Relaxed structures from a DFT study of a free-standing (-111) film of 4 cation layers cut from monoclinic (P21/c) HfO2; bare

They can include metastable forms, forms that only their symmetry keeps from distorting, and reference structures, such as a clean host or a free molecule. Many lattices were held, and may come from another functional. Learned potentials proposed many of the starting structures, and made any amorphous part.

A film (16 Hf and 32 O atoms), relaxed in r2SCAN+rVV10:
48
Lattice="6.6928 0 0 3.2212 6.5086 0 0 0 25.9" pbc="T T F"
O 8.472 4.312 6.99
O 5.514 3.467 7.432
O 0.289 0.127 7.549
O 3.372 2.305 7.92
Hf 3.533 4.412 7.882
Hf 5.358 1.524 8.154
O 7.209 6.447 8.152
Hf 2.067 0.817 8.446
Hf 7.119 4.393 8.421
O 7.306 2.257 8.939
O 5.126 5.342 9.144
O 2.345 4.516 9.482
O 5.112 1.806 10.115
O 2.35 1.09 10.497
O 6.86 4.178 10.721
Hf 7.058 2.014 11.045
O 3.409 6.481 11.186
Hf 5.349 5.549 11.263
Hf 8.803 4.917 11.464
O 4.046 4.015 11.588
Hf 3.846 1.999 11.743
O 7.302 6.33 12.029
O 1.883 2.895 12.25
O 5.76 2.133 12.608
O 5.151 5.951 13.292
O 9.027 5.189 13.65
O 3.608 1.754 13.87
Hf 7.064 6.086 14.157
O 6.864 4.07 14.311
Hf 2.108 3.167 14.436
Hf 5.561 2.535 14.636
O 0.808 1.604 14.714
Hf 3.852 6.07 14.855
O 4.05 3.906 15.178
O 5.339 0.486 15.402
O 5.798 6.278 15.785
O 1.872 3.567 16.418
O 5.784 2.742 16.755
O 3.604 5.826 16.961
Hf 5.621 0.758 17.453
Hf 3.791 3.691 17.479
Hf 2.331 0.052 17.745
O 3.701 1.637 17.748
Hf 7.377 3.672 18.018
O 7.538 5.779 17.977
O 7.4 1.448 18.35
O 5.396 4.617 18.467
O 2.438 3.773 18.91
